Relaxed point defects in La2ZrO5 (Pnma)

Each is one defect in a periodic cell, named by the atoms that it adds and removes. Nearby atoms may have rearranged, and its site needn't be the most stable one. Unless it was free, the lattice is the bulk crystal's, which may come from another functional.

Zr in place of one O atom (La32O79Zr17, charge -4, atomic moments summing to 1.1 μB), loosely relaxed in r2SCAN:
128
Lattice="7.7648 -7.8136 0 7.7648 7.8136 0 0 0 16.5256" pbc="T T T"
O 8.982 -0.96 0.031
O 14.412 0.979 0.019
O 8.991 2.908 0.031
O 6.666 -2.939 0.069
O 6.622 1.032 0.064
O 6.609 4.781 0.054
O 4.517 2.75 0.151
O 4.684 -0.869 0.357
O 12.446 -0.999 0.529
O 12.444 2.961 0.521
Zr 4.845 -2.802 1.111
Zr 12.59 0.953 1.097
Zr 4.852 4.612 1.209
La 8.689 -6.843 1.329
La 8.775 -2.952 1.381
La 8.63 0.962 1.447
La 8.685 4.909 1.405
Zr 4.981 1.233 1.55
O 3.208 0.916 2.534
O 10.969 1.006 2.478
O 3.239 -2.896 2.565
O 11.007 -2.937 2.599
O 8.616 -4.91 2.84
O 6.103 -2.868 2.812
O 13.868 0.981 2.756
O 6.238 5.072 2.775
O 8.7 -1.051 2.906
O 6.511 0.835 2.864
O 8.617 2.98 2.884
O 8.657 6.884 2.861
La 10.669 -4.885 4.02
La 2.893 -0.994 4.039
La 10.727 -0.985 3.962
La 10.622 2.95 3.993
La 6.706 -4.875 4.148
La 6.647 2.99 4.119
La 14.531 -0.948 4.198
La 6.849 -1.026 4.298
O 4.774 -0.983 5.394
O 12.524 -0.95 5.416
O 12.476 2.934 5.38
O 10.018 -2.86 5.495
O 2.244 0.931 5.494
O 10.028 0.975 5.497
O 4.707 2.947 5.479
O 9.998 4.886 5.486
O 7.091 -6.772 5.765
O 7.104 -3.02 5.761
O 7.083 0.985 5.796
O 7.082 4.937 5.758
La 4.802 -2.948 6.891
La 12.579 -2.911 6.904
La 4.828 0.984 6.901
La 12.531 0.991 6.873
Zr 8.734 -6.83 7.066
Zr 8.745 -2.934 7.07
Zr 8.719 0.991 7.057
Zr 8.702 4.884 7.062
O 8.581 -4.883 7.745
O 8.444 -0.974 7.662
O 8.473 2.936 7.72
O 8.532 6.842 7.714
O 10.496 -2.882 8.229
O 2.745 0.97 8.213
O 10.486 4.853 8.212
O 5.021 -4.893 8.282
O 5.023 -0.997 8.27
O 12.787 -0.941 8.283
O 10.481 0.975 8.252
O 5.017 2.944 8.3
O 7.048 -6.829 8.835
O 7.011 -2.956 8.762
O 6.994 0.977 8.822
O 6.993 4.912 8.762
Zr 6.82 -1.008 9.41
Zr 6.811 2.955 9.418
Zr 6.786 -4.886 9.488
Zr 14.54 -0.961 9.477
La 10.652 -4.865 9.587
La 2.904 -0.998 9.582
La 10.767 -0.965 9.678
La 10.74 2.924 9.662
O 8.43 -0.963 10.74
O 8.415 -4.842 10.762
O 8.426 2.936 10.758
O 8.413 6.788 10.753
O 5.456 -4.94 11.021
O 5.525 -1.017 10.975
O 13.21 -0.907 11.009
O 5.536 2.94 10.994
O 3.053 -2.928 11.067
O 10.822 -2.934 11.065
O 2.953 0.969 11.052
O 10.708 0.984 11.182
La 4.91 0.966 12.256
La 8.678 0.962 12.312
La 8.88 -2.897 12.415
La 0.983 0.983 12.352
La 8.855 4.873 12.362
La 4.879 -2.894 12.534
La 4.864 4.831 12.542
La 12.57 0.971 12.586
O 6.818 -6.858 13.655
O 9.07 -4.921 13.71
O 6.911 -2.895 13.667
O 1.327 -0.951 13.709
O 6.919 4.855 13.658
O 9.282 -0.772 13.814
O 6.708 0.947 13.801
O 9.293 2.763 13.814
O 4.501 2.786 13.911
O 12.343 -1.005 14.015
O 4.507 -0.897 13.97
O 12.334 2.963 14.007
La 6.861 -4.89 15.135
Zr 10.541 -4.598 15.129
Zr 2.737 -1.238 15.149
La 7.091 2.97 15.122
La 7.047 -1.043 15.18
La 6.793 6.816 15.17
Zr 4.72 0.961 15.302
Zr 10.733 -1.109 15.364
Zr 10.733 2.974 15.371
O 11.046 0.969 15.875
O 3.128 -2.968 16.279
O 10.885 -2.918 16.369
O 8.925 -4.888 16.459
O 1.118 -1.006 16.465

Zr in place of one O atom (La32O79Zr17, charge +3, atomic moments summing to 0.7 μB), loosely relaxed in r2SCAN:
128
Lattice="7.7648 -7.8136 0 7.7648 7.8136 0 0 0 16.5256" pbc="T T T"
O 8.926 -4.902 0.014
O 9.114 -1.042 0.044
O 1.105 -0.936 0.03
O 14.35 0.983 0.014
O 9.002 2.938 0.025
O 6.617 4.818 0.012
O 4.453 -0.754 0.316
O 12.408 -0.97 0.533
O 12.435 3 0.55
O 4.446 2.892 0.898
Zr 4.805 -2.824 1.095
Zr 12.585 1.006 1.168
Zr 4.852 4.871 1.215
La 8.615 0.985 1.449
La 8.496 -6.837 1.502
La 8.537 -2.917 1.524
Zr 4.814 1.019 1.472
La 8.557 4.886 1.489
O 3.21 -2.844 2.45
O 10.944 -2.843 2.502
O 10.946 0.998 2.487
O 3.15 0.898 2.609
O 6.124 -2.843 2.695
O 13.903 0.995 2.75
O 6.172 4.895 2.773
O 8.569 -4.867 2.916
O 8.568 -0.956 2.902
O 6.262 0.977 2.856
O 8.594 2.932 2.895
O 8.541 6.836 2.914
La 10.62 -4.847 4.025
La 10.606 -0.951 4.019
La 10.642 2.956 3.991
La 2.781 -0.99 4.114
La 6.698 -4.877 4.277
La 6.749 -0.979 4.344
La 14.457 -0.966 4.292
La 6.789 2.95 4.359
O 4.695 -0.972 5.405
O 12.44 -0.955 5.41
O 4.715 2.932 5.382
O 12.454 2.931 5.4
O 9.998 -2.927 5.489
O 2.198 1.013 5.483
O 9.981 1.022 5.492
O 9.97 4.848 5.497
O 7.058 -6.814 5.758
O 7.065 -2.967 5.765
O 7.064 0.985 5.804
O 7.054 4.926 5.796
La 4.736 -2.939 6.884
La 12.48 -2.914 6.864
La 4.787 0.982 6.91
La 12.525 0.982 6.902
Zr 8.709 -6.825 7.078
Zr 8.711 -2.936 7.086
Zr 8.738 0.987 7.089
Zr 8.702 4.888 7.111
O 8.434 -0.969 7.675
O 8.422 2.927 7.706
O 8.534 6.852 7.738
O 8.547 -4.887 7.763
O 10.468 -2.887 8.235
O 2.731 0.973 8.215
O 10.471 4.848 8.247
O 5.024 -4.874 8.281
O 5.025 -1.002 8.288
O 12.796 -0.99 8.288
O 10.479 0.979 8.271
O 5.023 2.969 8.299
O 6.985 -6.835 8.77
O 7.086 -2.965 8.795
O 7.116 4.92 8.843
O 6.953 0.978 8.866
Zr 6.783 -4.898 9.418
Zr 6.833 -1.011 9.355
Zr 14.551 -0.959 9.431
Zr 6.823 2.965 9.373
La 10.653 -4.874 9.549
La 2.896 -0.989 9.566
La 10.783 -0.977 9.655
La 10.782 2.932 9.669
O 8.413 -4.96 10.781
O 8.455 -0.937 10.753
O 8.452 2.85 10.759
O 8.421 6.919 10.778
O 5.479 -4.831 11.005
O 5.593 -1.096 11
O 13.254 -1.054 11.036
O 5.608 3.06 11.049
O 10.776 -2.963 11.115
O 3.103 0.983 11.073
O 2.975 -2.907 11.154
O 10.827 0.971 11.185
La 5.142 0.965 12.002
La 8.718 -2.984 12.131
La 8.65 4.894 12.125
La 8.838 0.966 12.25
La 1.152 0.974 12.362
La 12.776 1.002 12.444
La 4.845 -2.916 12.499
La 12.586 -2.901 12.516
O 6.93 -2.966 13.618
O 6.852 4.855 13.618
O 6.989 -6.786 13.659
O 9.448 -4.776 13.729
O 6.829 0.868 13.736
O 1.4 -1.107 13.759
O 9.459 -1.032 13.798
O 9.346 2.93 13.793
O 4.401 -0.852 13.896
O 12.388 -0.905 13.969
O 12.329 2.911 13.979
O 4.607 2.494 14.214
La 7.407 -1.164 15.023
Zr 4.955 0.691 15.137
La 7.178 3.031 15.064
La 6.834 6.846 15.128
La 6.796 -4.891 15.173
Zr 2.657 -1.1 15.301
Zr 10.734 2.913 15.335
Zr 10.568 -4.849 15.357
Zr 10.858 -0.984 15.379
O 11.226 -2.976 15.785
O 3.249 -2.939 15.894
O 11.026 0.992 15.96
O 6.619 -2.82 16.508
O 6.549 0.976 16.505

Zr in place of one O atom (La32O79Zr17, charge +1, atomic moments summing to 0.5 μB), loosely relaxed in r2SCAN:
128
Lattice="7.7648 -7.8136 0 7.7648 7.8136 0 0 0 16.5256" pbc="T T T"
O 9.083 -1.041 0.036
O 6.511 1.021 0.002
O 14.33 0.953 0.006
O 9.021 2.945 0.024
O 6.549 4.728 0.03
O 4.373 -0.682 0.235
O 12.441 2.991 0.51
O 12.388 -0.988 0.575
Zr 4.785 -2.728 1.107
Zr 12.586 0.998 1.186
Zr 4.869 4.808 1.327
La 8.532 -6.845 1.468
La 8.533 -2.93 1.504
La 8.601 0.98 1.47
La 8.552 4.924 1.486
Zr 4.864 0.961 1.608
O 4.863 2.936 2.272
O 3.17 -2.901 2.412
O 10.887 -2.787 2.473
O 3.052 0.905 2.534
O 10.932 1.02 2.487
O 6.158 -2.996 2.675
O 6.549 0.909 2.805
O 13.907 1.002 2.754
O 6.262 5.177 2.755
O 8.583 -4.882 2.872
O 8.584 -1.018 2.902
O 8.575 2.991 2.886
O 8.596 6.866 2.895
La 10.677 -4.858 3.91
La 2.87 -0.977 4.033
La 10.61 -0.943 4.005
La 10.602 2.972 4
La 6.609 2.966 4.126
La 6.706 -4.864 4.241
La 6.664 -0.996 4.212
La 14.549 -0.923 4.338
O 12.472 -0.943 5.381
O 2.168 0.986 5.437
O 4.672 2.907 5.425
O 12.45 2.956 5.388
O 10.044 -2.901 5.496
O 4.696 -0.967 5.48
O 10.016 1.023 5.497
O 9.963 4.868 5.474
O 7.035 -6.769 5.789
O 7.078 -2.962 5.75
O 7.068 1.005 5.758
O 7.034 4.888 5.79
La 12.452 -2.924 6.812
La 4.765 -2.931 6.889
La 4.837 0.987 6.913
La 12.502 0.994 6.868
Zr 8.727 -6.814 7.038
Zr 8.719 -2.93 7.049
Zr 8.704 0.992 7.039
Zr 8.688 4.872 7.062
O 8.544 -4.88 7.737
O 8.445 -0.965 7.679
O 8.45 2.921 7.735
O 8.522 6.848 7.694
O 10.465 -2.893 8.237
O 2.737 0.982 8.195
O 10.471 4.845 8.222
O 5.012 -4.882 8.287
O 5.021 -1.005 8.34
O 12.799 -0.996 8.266
O 10.471 0.975 8.255
O 5.036 2.996 8.303
O 6.99 -6.837 8.785
O 7.077 -2.961 8.782
O 6.93 0.976 8.816
O 7.165 4.911 8.895
Zr 6.784 -4.905 9.411
Zr 6.848 -1.011 9.352
Zr 14.536 -0.962 9.418
Zr 6.82 2.956 9.377
La 10.667 -4.875 9.549
La 2.85 -0.989 9.524
La 10.773 -0.973 9.632
La 10.745 2.922 9.633
O 8.423 -4.957 10.743
O 8.48 -0.898 10.734
O 8.432 2.811 10.782
O 8.415 6.925 10.758
O 5.508 -4.837 11.021
O 13.256 -1.066 11.032
O 5.576 3.034 11.04
O 2.964 -2.91 11.133
O 10.756 -2.947 11.106
O 5.68 -1.138 11.051
O 3.104 0.953 11.055
O 10.839 0.976 11.176
La 5.135 0.923 12.03
La 8.667 -2.97 12.096
La 8.632 4.899 12.103
La 8.87 0.962 12.291
La 1.148 0.974 12.357
La 12.778 0.976 12.443
La 12.555 -2.955 12.526
La 4.821 -2.921 12.515
O 9.475 -4.745 13.561
O 6.904 -2.979 13.627
O 6.846 4.85 13.604
O 6.973 -6.803 13.671
O 1.408 -1.126 13.701
O 6.849 0.902 13.743
O 9.45 -1.089 13.821
O 9.361 2.935 13.796
O 4.425 -0.801 13.895
O 12.361 -0.973 14
O 12.308 2.88 13.956
O 4.593 2.565 14.144
La 7.349 -1.141 15.012
La 7.202 3.016 15.048
La 6.812 6.823 15.136
La 6.69 -4.886 15.215
Zr 4.881 0.819 15.19
Zr 10.477 -4.835 15.265
Zr 2.676 -1.098 15.252
Zr 10.748 2.904 15.37
Zr 10.859 -1.041 15.454
O 3.308 -2.936 15.85
O 11.028 0.954 15.934
O 11.215 -3.078 15.965
O 8.851 -4.894 16.451
O 6.573 -2.768 16.502
O 1.088 -0.964 16.501

Zr in place of one O atom (La32O79Zr17, charge +5, atomic moments summing to 0.4 μB), relaxed in r2SCAN:
128
Lattice="7.7648 -7.8136 0 7.7648 7.8136 0 0 0 16.5256" pbc="T T T"
O 6.599 -2.889 0.023
O 6.566 0.977 0.011
O 6.6 4.843 0.025
O 12.397 -0.986 0.465
O 12.397 2.939 0.466
O 4.442 -0.977 0.625
O 4.442 2.931 0.625
Zr 4.814 -2.927 1.143
Zr 12.578 -2.932 1.144
Zr 12.545 0.976 1.11
Zr 4.83 0.977 1.152
La 8.701 -2.919 1.31
La 8.705 4.872 1.308
La 8.519 -6.837 1.424
La 8.519 0.976 1.441
O 10.921 0.976 2.436
O 3.159 -2.965 2.478
O 10.923 -2.894 2.478
O 3.136 0.977 2.473
O 13.861 0.977 2.711
O 8.57 -4.855 2.85
O 6.018 -2.92 2.785
O 6.097 0.977 2.766
O 6.018 4.872 2.785
O 8.569 6.807 2.848
O 8.547 -1.014 2.87
O 8.549 2.967 2.869
La 10.623 -4.848 3.902
La 2.855 -1.011 3.904
La 10.594 -0.986 3.934
La 10.598 2.938 3.93
La 6.649 -4.852 4.13
La 14.413 -1.008 4.129
La 6.697 -1.003 4.213
La 6.7 2.956 4.213
O 9.946 -2.927 5.383
O 4.669 -1.043 5.429
O 12.425 -1.035 5.389
O 4.671 2.996 5.429
O 12.426 2.988 5.389
O 9.945 4.88 5.382
O 9.991 0.977 5.495
O 2.303 0.978 5.626
O 7.022 -6.837 5.691
O 7.041 -2.977 5.711
O 7.041 4.931 5.711
O 6.997 0.976 5.779
La 4.645 0.977 6.632
La 12.351 0.977 6.769
La 4.806 -2.989 6.873
Zr 8.716 -2.947 6.93
La 12.571 -2.872 6.873
Zr 8.716 4.9 6.929
Zr 8.54 -6.837 6.962
Zr 8.704 0.977 7.04
O 8.35 -1.001 7.613
O 8.35 2.954 7.613
O 8.615 -4.892 7.688
O 8.614 6.846 7.687
O 5.025 -4.976 8.241
O 10.471 -2.835 8.161
O 12.789 -0.884 8.241
O 10.471 4.789 8.161
O 10.411 0.977 8.255
O 5.019 -0.595 8.571
O 5.02 2.548 8.571
O 6.881 -3.006 8.72
O 6.881 4.959 8.72
O 7.148 -6.837 8.806
O 7.269 0.977 9.145
Zr 7.118 -1.113 9.376
Zr 7.119 3.066 9.376
Zr 6.711 -4.939 9.451
La 10.362 -4.705 9.5
La 2.595 -1.155 9.499
Zr 14.475 -0.921 9.452
La 10.876 -0.947 9.72
La 10.876 2.901 9.72
Zr 5.095 0.977 10.012
O 8.594 -1.234 10.708
O 8.594 3.187 10.708
O 8.366 -4.839 10.792
O 8.365 6.792 10.793
O 3.293 0.977 10.923
O 5.397 -4.976 10.977
O 13.161 -0.885 10.977
O 10.946 -3.063 11.055
O 3.181 -2.796 11.054
O 5.929 -0.558 11.123
O 5.929 2.512 11.123
O 10.639 0.977 11.212
La 8.434 0.977 12.067
La 8.729 -6.837 12.325
La 9.006 -2.968 12.443
La 9.005 4.922 12.444
La 5.067 -2.888 12.453
La 5.067 4.841 12.453
La 12.49 0.976 12.618
La 4.57 0.977 13.18
O 6.867 -6.837 13.608
O 9.671 -5.025 13.626
O 7.05 -3.021 13.627
O 1.907 -0.835 13.626
O 7.05 4.975 13.628
O 6.778 0.977 13.691
O 9.29 -0.918 13.761
O 9.29 2.871 13.761
O 12.268 -1.13 13.924
O 12.269 3.083 13.924
O 4.669 -1.185 14.103
O 4.668 3.138 14.103
La 6.994 -0.99 15.102
La 6.993 2.944 15.103
La 6.726 -4.881 15.196
La 14.49 -0.979 15.197
Zr 10.652 -0.961 15.307
Zr 10.653 2.914 15.307
Zr 10.7 -4.85 15.409
Zr 2.936 -1.01 15.409
O 3.484 0.977 15.6
O 11.115 0.977 15.767
O 3.043 -2.965 16.014
O 10.807 -2.895 16.015
O 8.911 -4.959 16.431
O 1.146 -0.901 16.431
O 8.954 -0.898 16.52
O 14.333 0.977 16.524
O 8.955 2.85 16.52

Zr in place of one O atom (La32O79Zr17, charge -1, atomic moments summing to 0.5 μB), loosely relaxed in r2SCAN:
128
Lattice="7.7648 -7.8136 0 7.7648 7.8136 0 0 0 16.5256" pbc="T T T"
O 8.886 -4.895 0.003
O 6.613 -2.925 0.022
O 1.121 -0.964 0.003
O 8.994 -0.978 0.04
O 6.635 0.977 0.038
O 14.363 0.977 0.016
O 8.994 2.931 0.039
O 6.613 4.878 0.021
O 4.601 -0.86 0.445
O 4.601 2.813 0.444
O 12.381 -1.002 0.598
O 12.381 2.955 0.599
Zr 4.822 -2.857 1.124
Zr 4.822 4.81 1.122
Zr 12.599 0.977 1.156
La 8.631 -6.836 1.39
La 8.644 -2.94 1.408
Zr 4.879 0.977 1.412
La 8.583 0.976 1.426
La 8.644 4.893 1.407
O 10.976 -2.992 2.509
O 3.211 -2.873 2.512
O 10.961 0.976 2.511
O 3.217 0.976 2.636
O 6.112 -2.885 2.764
O 13.872 0.977 2.775
O 6.112 4.839 2.762
O 8.581 -4.882 2.894
O 8.618 -1.018 2.907
O 6.33 0.977 2.88
O 8.614 2.971 2.906
O 8.581 6.835 2.893
La 10.649 -0.982 3.97
La 10.638 2.928 3.977
La 10.581 -4.87 4.084
La 2.816 -0.991 4.084
La 6.702 -4.883 4.219
La 14.466 -0.977 4.218
La 6.783 -0.996 4.31
La 6.782 2.952 4.31
O 4.722 -0.984 5.388
O 12.466 -0.968 5.393
O 4.722 2.938 5.388
O 12.465 2.922 5.392
O 9.998 -2.907 5.501
O 2.204 0.976 5.49
O 9.999 0.972 5.488
O 9.997 4.86 5.502
O 7.072 -6.836 5.746
O 7.078 -2.98 5.771
O 7.08 0.978 5.788
O 7.078 4.935 5.771
La 4.758 -2.949 6.883
La 12.522 -2.91 6.883
La 4.806 0.977 6.899
La 12.533 0.978 6.886
Zr 8.707 -6.837 7.089
Zr 8.718 -2.93 7.1
Zr 8.734 0.976 7.086
Zr 8.718 4.884 7.101
O 8.536 -4.887 7.737
O 8.445 -0.975 7.681
O 8.445 2.928 7.681
O 8.537 6.84 7.738
O 10.485 -2.893 8.241
O 2.737 0.977 8.2
O 10.485 4.845 8.242
O 5.031 -4.885 8.273
O 5.024 -0.998 8.257
O 12.796 -0.974 8.272
O 10.487 0.977 8.264
O 5.024 2.952 8.257
O 7.011 -6.837 8.774
O 7.058 -2.948 8.81
O 6.978 0.977 8.791
O 7.057 4.902 8.81
Zr 6.802 -0.988 9.403
Zr 6.802 2.942 9.403
Zr 6.796 -4.897 9.451
Zr 14.561 -0.963 9.451
La 2.939 -0.981 9.596
La 2.939 2.935 9.597
La 10.795 -0.974 9.679
La 10.794 2.926 9.681
O 8.434 -0.917 10.749
O 8.434 2.87 10.749
O 8.426 -4.903 10.761
O 8.426 6.856 10.761
O 5.472 -4.881 11.001
O 5.524 -1.078 10.978
O 13.237 -0.979 11.001
O 3.048 0.976 11.014
O 5.523 3.032 10.978
O 3.002 -2.927 11.123
O 10.767 -2.934 11.124
O 10.808 0.976 11.186
La 8.712 -2.935 12.2
La 8.712 4.889 12.2
La 4.985 0.977 12.266
La 8.791 0.976 12.315
La 1.187 0.977 12.422
La 12.733 0.977 12.49
La 4.836 -2.873 12.559
La 4.836 4.827 12.559
O 6.964 -6.837 13.645
O 6.895 -2.958 13.608
O 6.895 4.912 13.608
O 9.245 -4.755 13.726
O 1.481 -1.106 13.726
O 6.879 0.977 13.732
O 9.377 -0.984 13.796
O 9.377 2.937 13.796
O 12.329 -0.961 14.014
O 4.607 -0.944 13.979
O 4.608 2.898 13.979
O 12.33 2.915 14.015
La 6.879 -4.881 15.119
La 7.056 -1.051 15.102
La 7.056 3.005 15.102
La 6.878 6.835 15.12
Zr 4.75 0.977 15.236
Zr 10.565 -4.848 15.279
Zr 2.8 -1.012 15.279
Zr 10.728 -0.98 15.377
Zr 10.728 2.933 15.377
O 3.226 -2.943 16.007
O 10.99 -2.917 16.007
O 11.002 0.977 15.971

Zr in place of one O atom (La32O79Zr17, charge -3, atomic moments summing to 0.7 μB), loosely relaxed in r2SCAN:
128
Lattice="7.7648 -7.8136 0 7.7648 7.8136 0 0 0 16.5256" pbc="T T T"
O 8.969 -0.965 0.022
O 14.392 1.002 0.023
O 6.641 -2.942 0.051
O 6.62 1.033 0.054
O 4.531 2.773 0.132
O 9.029 2.923 0.052
O 6.611 4.775 0.054
O 4.618 -0.851 0.345
O 12.495 -1.015 0.511
O 12.378 2.944 0.56
Zr 4.823 -2.811 1.084
Zr 12.59 0.936 1.127
Zr 4.846 4.605 1.223
La 8.653 -6.816 1.366
La 8.759 -2.944 1.38
La 8.601 0.952 1.455
Zr 4.949 1.239 1.536
La 8.592 4.905 1.466
O 3.176 -2.89 2.469
O 3.18 0.93 2.522
O 10.959 0.973 2.486
O 11.018 -2.917 2.604
O 6.046 -2.87 2.794
O 13.873 0.974 2.764
O 6.282 5.053 2.76
O 8.612 -4.883 2.854
O 8.672 -1.053 2.902
O 6.47 0.831 2.854
O 8.596 2.96 2.904
O 8.639 6.892 2.878
La 10.678 -4.88 4.016
La 2.896 -0.989 4.011
La 10.689 -0.988 3.991
La 10.623 2.947 3.962
La 6.636 2.967 4.145
La 6.703 -4.869 4.16
La 14.525 -0.95 4.228
La 6.812 -1.022 4.284
O 4.752 -0.981 5.401
O 12.51 -0.953 5.413
O 12.462 2.94 5.374
O 10.029 -2.875 5.508
O 2.234 0.927 5.478
O 10.035 0.99 5.5
O 4.701 2.934 5.49
O 10.01 4.888 5.482
O 7.082 -6.768 5.761
O 7.099 -3.013 5.759
O 7.083 0.97 5.787
O 7.075 4.93 5.765
La 4.775 -2.943 6.882
La 12.55 -2.913 6.895
La 4.833 0.974 6.913
La 12.521 0.996 6.869
Zr 8.732 -6.833 7.058
Zr 8.737 -2.935 7.076
Zr 8.722 0.994 7.056
Zr 8.704 4.884 7.056
O 8.452 -0.972 7.673
O 8.448 2.937 7.702
O 8.521 6.843 7.711
O 8.587 -4.888 7.759
O 10.489 -2.885 8.239
O 2.744 0.959 8.212
O 10.479 4.85 8.238
O 5.031 -4.881 8.283
O 5.028 -1.011 8.287
O 12.78 -0.946 8.279
O 10.479 0.993 8.264
O 5.013 2.949 8.313
O 7.032 -6.824 8.816
O 7.053 -2.957 8.78
O 6.98 0.972 8.812
O 7.013 4.914 8.789
Zr 6.836 -1.007 9.411
Zr 6.809 2.948 9.401
Zr 6.8 -4.886 9.486
Zr 14.524 -0.951 9.454
La 10.635 -4.875 9.586
La 2.913 -0.99 9.585
La 10.761 -0.962 9.675
La 10.776 2.925 9.683
O 8.45 2.925 10.742
O 8.418 -4.89 10.784
O 8.439 -0.932 10.76
O 8.399 6.812 10.757
O 5.458 -4.885 11.024
O 5.546 -1.06 10.992
O 13.212 -0.938 11.011
O 5.586 2.969 11.022
O 3.01 -2.918 11.15
O 10.802 -2.94 11.066
O 2.994 0.965 11.059
O 10.749 0.985 11.201
La 4.967 0.967 12.225
La 8.704 4.881 12.225
La 8.725 0.973 12.313
La 8.892 -2.914 12.431
La 1.055 0.959 12.378
La 4.887 -2.878 12.533
La 12.645 0.96 12.546
La 4.799 4.817 12.578
O 6.909 -2.902 13.649
O 6.883 -6.918 13.664
O 9.058 -4.934 13.73
O 1.577 -1.095 13.662
O 6.888 4.888 13.676
O 9.271 -0.771 13.809
O 6.763 0.986 13.792
O 9.357 2.909 13.817
O 4.452 2.747 13.88
O 12.333 -0.981 14.018
O 4.517 -0.859 13.957
O 12.331 2.943 13.992
La 6.892 -4.895 15.122
La 7.156 3.003 15.129
Zr 10.538 -4.598 15.162
La 7.048 -1.048 15.163
La 14.487 -1.005 15.231
Zr 2.769 -1.114 15.259
Zr 10.71 -1.141 15.349
Zr 4.774 1.007 15.27
Zr 10.765 2.877 15.396
O 11.043 0.931 15.906
O 3.256 -2.967 15.988
O 10.87 -2.916 16.383
O 8.915 -4.881 16.475
O 1.115 -0.993 16.487

Zr in place of one O atom (La32O79Zr17, charge -5, atomic moments summing to 1.6 μB), loosely relaxed in r2SCAN:
128
Lattice="7.7648 -7.8136 0 7.7648 7.8136 0 0 0 16.5256" pbc="T T T"
O 8.972 -0.963 0.042
O 14.418 0.978 0.028
O 8.974 2.907 0.038
O 6.669 -2.949 0.07
O 6.604 1.024 0.07
O 4.544 2.772 0.121
O 6.614 4.799 0.06
O 4.679 -0.893 0.309
O 12.445 -0.993 0.531
O 12.449 2.957 0.527
Zr 4.844 -2.81 1.106
Zr 12.586 0.955 1.106
Zr 4.854 4.619 1.208
La 8.724 -6.844 1.308
La 8.771 -2.954 1.387
La 8.631 0.962 1.445
La 8.684 4.91 1.41
Zr 4.972 1.254 1.546
O 3.211 0.918 2.542
O 10.962 1.005 2.48
O 3.25 -2.885 2.576
O 11.011 -2.934 2.604
O 8.62 -4.918 2.843
O 6.116 -2.88 2.806
O 13.843 0.978 2.778
O 6.245 5.077 2.776
O 8.705 -1.051 2.907
O 6.508 0.834 2.851
O 8.623 2.982 2.888
O 8.658 6.891 2.859
La 10.666 -4.879 4.03
La 10.726 -0.982 3.98
La 10.627 2.951 4.005
La 2.884 -0.993 4.056
La 6.646 2.985 4.111
La 6.713 -4.879 4.157
La 14.538 -0.948 4.21
La 6.844 -1.028 4.281
O 4.776 -0.985 5.391
O 12.533 -0.963 5.422
O 12.485 2.946 5.387
O 10.001 -2.866 5.491
O 2.224 0.939 5.497
O 10.052 0.978 5.478
O 4.714 2.952 5.473
O 9.979 4.887 5.482
O 7.113 0.988 5.733
O 7.091 -6.773 5.773
O 7.106 -3.011 5.769
O 7.087 4.926 5.766
La 4.838 -2.934 6.916
La 12.615 -2.924 6.929
La 4.854 0.985 6.899
La 12.544 0.991 6.882
Zr 8.718 0.991 7.046
Zr 8.732 -6.829 7.093
Zr 8.746 -2.927 7.088
Zr 8.705 4.879 7.082
O 8.498 -0.972 7.671
O 8.522 2.934 7.726
O 8.509 6.839 7.721
O 8.555 -4.878 7.756
O 10.515 -2.905 8.224
O 2.743 0.971 8.219
O 10.494 0.977 8.231
O 10.505 4.875 8.207
O 5.032 -4.888 8.283
O 5.028 -0.969 8.264
O 12.799 -0.946 8.285
O 5.023 2.917 8.292
O 6.997 0.978 8.613
O 7.046 -6.829 8.848
O 7.009 -2.921 8.793
O 6.996 4.879 8.793
Zr 6.798 -4.865 9.491
Zr 14.554 -0.981 9.482
Zr 6.804 -0.927 9.459
Zr 6.799 2.877 9.464
La 10.696 -4.861 9.617
La 2.948 -1.001 9.613
La 10.722 2.927 9.646
La 10.748 -0.967 9.66
O 8.451 -0.998 10.737
O 8.428 -4.853 10.772
O 8.442 2.961 10.756
O 8.426 6.8 10.762
O 5.409 -1.129 10.94
O 5.465 -4.932 11.026
O 13.221 -0.918 11.016
O 5.421 3.063 10.957
O 3.025 -2.956 11.073
O 10.793 -2.906 11.071
O 2.989 0.97 11.062
O 10.715 0.983 11.149
La 5.016 0.971 12.182
La 1.007 0.978 12.347
La 8.666 0.961 12.288
La 8.867 -2.901 12.416
La 8.843 4.873 12.37
La 4.851 -2.903 12.535
La 4.837 4.84 12.542
La 12.573 0.97 12.559
O 6.825 -6.858 13.641
O 9.068 -4.931 13.724
O 6.892 -2.901 13.674
O 1.329 -0.944 13.725
O 6.896 4.857 13.667
O 9.26 -0.799 13.828
O 6.71 0.95 13.835
O 9.269 2.778 13.825
O 4.477 -0.861 13.942
O 4.466 2.745 13.883
O 12.333 -0.978 14.022
O 12.325 2.934 14.016
La 6.857 -4.899 15.132
Zr 10.544 -4.596 15.136
La 7.081 2.974 15.132
Zr 2.747 -1.253 15.159
La 7.046 -1.046 15.183
La 6.793 6.822 15.166
Zr 4.727 0.957 15.284
Zr 10.722 -1.103 15.362
Zr 10.712 2.975 15.359
O 11.016 0.971 15.892
O 3.114 -2.984 16.3
O 10.88 -2.911 16.375
O 8.923 -4.879 16.465
O 1.116 -1.018 16.468
